Relaxed point defects in Na8TiAs4 (Fd-3m)

Each is one defect in a periodic cell, named by the atoms that it adds and removes. Nearby atoms may have rearranged, and its site needn't be the most stable one. Unless it was free, the lattice is the bulk crystal's, which may come from another functional.

Ge in place of one As atom (As15GeNa32Ti4, charge -1), loosely relaxed in r2SCAN:
52
Lattice="0 -6.8587 6.8587 6.8587 -6.8587 0 6.8587 6.8587 13.7174" pbc="T T T"
Na 4.782 -5.141 1.727
Na 1.72 -2.078 1.723
As 7.112 -6.633 3.153
As 3.704 -3.169 3.699
Na 1.727 -5.139 4.78
Na 5.153 -5.551 5.147
Ti 5.143 -1.709 5.14
Na 1.318 -1.698 5.154
Na 8.585 -5.127 5.498
As 6.574 -3.163 6.577
As 3.718 -0.252 6.574
Na 0.008 -6.849 6.864
Na 3.434 -3.419 6.877
Na 6.854 -0.007 6.851
As 7.107 -10.539 7.104
As 3.153 -6.638 7.101
Na 5.151 -8.562 8.174
Na 8.59 -8.202 8.589
Ti 1.731 -5.133 8.584
Na 5.496 -5.131 8.579
Na 8.55 -2.125 8.554
Na 4.738 1.687 8.557
Na 5.126 -1.729 8.996
Ge 3.144 -3.691 10.005
As 7.157 0.265 10.019
Na 6.883 -10.272 10.29
Na 3.433 -6.828 10.296
Na 10.285 -0.007 10.284
Na 6.851 3.424 10.284
As 6.571 -7.109 10.57
As 10.557 -3.181 10.551
Na 8.562 -5.168 11.589
Na 9.001 -8.586 11.99
Na 5.132 -4.715 11.986
Na 8.172 -1.73 11.984
Ti 11.989 -1.723 11.989
Na 5.123 1.294 11.977
Na 8.579 1.722 12.386
As 10.559 -0.268 13.424
As 6.56 3.685 13.422
Na 10.283 -3.436 13.71
As 10.019 -6.595 14.009
As 7.154 -3.682 14.006
Na 5.127 -1.733 15.026
Ti 8.581 -5.141 15.438
Na 12.387 -5.139 15.431
Na 8.579 -1.321 15.439
Na 11.999 -1.697 15.839
As 10.014 -3.684 16.874
As 6.56 -0.268 17.416
Na 12.004 -4.738 18.868
Na 8.979 -1.706 18.859

Ge in place of one As atom (As15GeNa32Ti4, charge +1, atomic moments summing to 0.7 μB), loosely relaxed in r2SCAN:
52
Lattice="0 -6.8587 6.8587 6.8587 -6.8587 0 6.8587 6.8587 13.7174" pbc="T T T"
Na 4.682 -5.162 1.707
Na 1.701 -2.19 1.696
As 7.161 -6.58 3.174
Na 6.816 -3.445 3.41
Na 3.412 -0.045 3.408
As 3.706 -3.162 3.703
Na 1.703 -5.167 4.681
Na 5.115 -5.542 5.111
Na 1.326 -1.736 5.115
Ti 5.143 -1.712 5.134
Na 8.54 -5.17 5.672
As 6.567 -3.168 6.568
As 3.716 -0.248 6.582
Na 3.413 -3.443 6.81
As 7.149 -10.531 7.144
As 3.177 -6.579 7.152
Na 5.117 -8.597 8.177
Na 8.539 -8.023 8.544
Ti 1.626 -5.228 8.481
Na 5.668 -5.168 8.533
Na 8.595 -2.087 8.589
Na 4.776 1.737 8.597
Na 5.199 -1.649 8.986
Ge 3.124 -3.722 9.984
As 7.155 0.264 10.016
Na 6.86 3.428 10.288
As 6.576 -7.105 10.567
As 10.565 -3.168 10.562
Na 8.601 -5.126 11.636
Na 8.187 -1.708 12.012
Ti 11.989 -1.721 11.989
Na 5.147 1.308 12.001
Na 8.986 -8.512 12.06
Na 5.204 -4.718 12.063
Na 8.566 1.707 12.392
As 10.573 -0.256 13.437
As 6.573 3.697 13.435
Na 6.878 -6.836 13.732
Na 10.291 -3.429 13.718
Na 13.67 -0.058 13.669
As 10.016 -6.595 14.007
As 7.154 -3.683 14.007
Na 5.15 -1.709 15.041
Na 12.389 -5.152 15.42
Ti 8.586 -5.134 15.444
Na 8.569 -1.316 15.427
Na 11.967 -1.731 15.817
As 10.018 -3.687 16.878
Na 10.288 -6.857 17.146
As 6.572 -0.258 17.427
Na 11.98 -4.769 18.843
Na 8.958 -1.735 18.829

One interstitial H atom (As16HNa32Ti4, charge +1), loosely relaxed in r2SCAN:
53
Lattice="0 -6.8587 6.8587 6.8587 -6.8587 0 6.8587 6.8587 13.7174" pbc="T T T"
Na 4.721 -5.179 1.734
Na 1.706 -2.192 1.7
As 7.19 -6.592 3.155
Na 6.867 -3.442 3.426
Na 3.418 -0.122 3.414
As 3.731 -3.188 3.717
Na 1.733 -5.186 4.723
Na 5.151 -5.555 5.128
Na 1.345 -1.768 5.107
Ti 5.162 -1.725 5.144
Na 8.589 -5.164 5.6
As 6.597 -3.175 6.572
As 3.731 -0.265 6.572
Na 3.452 -3.443 6.851
As 7.199 -10.541 7.186
As 3.179 -6.589 7.184
Na 5.117 -8.625 8.2
Na 8.468 -7.933 8.442
Ti 1.692 -5.185 8.532
Na 5.648 -5.143 8.565
Na 8.617 -2.101 8.616
Na 4.785 1.718 8.616
Na 5.222 -1.684 8.928
H 2.948 -2.253 9.961
As 7.161 0.24 10.027
As 3.274 -3.765 10.089
Na 10.313 -0.009 10.314
Na 6.886 3.416 10.312
As 6.583 -7.119 10.568
As 10.591 -3.178 10.587
Na 8.629 -5.144 11.654
Na 8.216 -1.717 12.031
Ti 12.015 -1.729 12.018
Na 5.171 1.302 12.02
Na 8.927 -8.541 12.119
Na 5.238 -4.771 12.091
Na 8.587 1.69 12.412
As 10.599 -0.264 13.463
As 6.591 3.679 13.454
Na 10.313 -3.44 13.746
Na 6.85 6.799 13.717
Na 6.891 -6.841 13.751
As 10.032 -6.615 14.023
As 7.176 -3.699 14.031
Na 5.176 -1.719 15.08
Na 12.414 -5.164 15.449
Ti 8.604 -5.157 15.464
Na 8.594 -1.325 15.454
Na 12.002 -1.742 15.838
As 10.033 -3.706 16.9
As 6.598 -0.266 17.458
Na 12.012 -4.781 18.866
Na 8.974 -1.739 18.863

One interstitial H atom (As16HNa32Ti4, charge -1), relaxed in r2SCAN:
53
Lattice="0 -6.8587 6.8587 6.8587 -6.8587 0 6.8587 6.8587 13.7174" pbc="T T T"
Na 0 0 -0.001
Na 4.775 -5.137 1.724
Na 1.725 -2.085 1.722
As 7.155 -6.594 3.151
As 3.695 -3.175 3.683
Na 1.718 -5.158 4.737
Na 5.171 -5.542 5.147
Ti 5.131 -1.727 5.13
Na 1.325 -1.675 5.165
Na 8.743 -4.971 5.781
As 6.514 -3.177 6.573
As 3.692 -0.31 6.576
Na 3.421 -3.422 6.841
Na 6.86 0 6.859
As 7.129 -10.547 7.121
As 3.149 -6.612 7.122
Na 5.15 -8.567 8.223
Na 8.725 -2.313 8.402
Na 4.517 1.883 8.4
Ti 1.707 -5.142 8.545
Na 8.586 -8.183 8.617
Na 5.513 -5.129 8.6
Na 5.162 -1.682 8.931
As 3.157 -3.687 9.939
As 7.155 0.251 9.998
Na 10.288 -0.067 10.23
Na 6.798 3.427 10.227
Na 6.925 -10.28 10.344
Na 3.426 -6.788 10.342
As 6.562 -7.108 10.576
As 10.563 -3.17 10.634
Na 8.554 -5.174 11.646
Na 5.139 1.336 11.949
Na 8.207 -1.727 11.972
Ti 12.011 -1.714 12.027
Na 9.209 -8.743 12.174
Na 4.998 -4.546 12.169
Na 8.567 1.708 12.352
As 10.567 -0.245 13.451
As 6.588 3.69 13.452
H 3.431 -3.429 13.715
Na 10.299 -3.434 13.731
As 10.028 -6.546 13.995
As 7.205 -3.679 13.998
Na 4.976 -1.886 14.794
Na 12.392 -5.181 15.409
Ti 8.588 -5.129 15.443
Na 8.548 -1.316 15.422
Na 11.998 -1.698 15.836
As 10.023 -3.68 16.892
As 6.563 -0.263 17.42
Na 11.99 -4.773 18.853
Na 8.941 -1.722 18.851

One interstitial H atom (As16HNa32Ti4, atomic moments summing to 0.7 μB), loosely relaxed in r2SCAN:
53
Lattice="0 -6.8587 6.8587 6.8587 -6.8587 0 6.8587 6.8587 13.7174" pbc="T T T"
Na 4.793 -5.154 1.717
Na 1.721 -2.165 1.707
As 7.168 -6.638 3.171
Na 3.428 -0.133 3.42
As 3.734 -3.189 3.722
Na 1.735 -5.154 4.776
Na 5.154 -5.561 5.146
Na 1.309 -1.746 5.153
Ti 5.172 -1.734 5.165
Na 8.577 -5.171 5.56
As 6.6 -3.186 6.602
As 3.724 -0.264 6.569
Na 3.408 -3.427 6.871
Na 6.878 0.001 6.882
As 7.179 -10.514 7.166
As 3.174 -6.634 7.158
Na 5.158 -8.604 8.161
Na 8.516 -8.051 8.509
Ti 1.724 -5.209 8.579
Na 5.56 -5.169 8.57
Na 8.607 -2.117 8.6
Na 4.756 1.692 8.612
Na 5.192 -1.683 8.939
H 3.148 -2.079 10.018
As 7.178 0.24 10.032
As 3.219 -3.727 10.072
Na 6.875 -10.287 10.261
Na 6.873 3.404 10.306
As 6.57 -7.119 10.577
As 10.585 -3.177 10.584
Na 8.61 -5.165 11.623
Na 8.217 -1.73 12.025
Ti 12.029 -1.739 12.024
Na 5.149 1.276 12.012
Na 8.933 -8.545 12.057
Na 5.193 -4.788 12.053
Na 8.597 1.7 12.405
As 10.588 -0.272 13.448
As 6.589 3.659 13.452
Na 10.311 -3.452 13.736
Na 6.862 6.85 13.713
As 10.027 -6.617 14.03
As 7.164 -3.703 14.017
Na 5.168 -1.73 15.071
Ti 8.59 -5.154 15.449
Na 12.413 -5.162 15.45
Na 8.596 -1.338 15.454
Na 12.019 -1.728 15.842
As 10.029 -3.71 16.888
Na 10.319 -6.864 17.171
As 6.588 -0.268 17.44
Na 12.032 -4.734 18.89
Na 8.981 -1.728 18.874
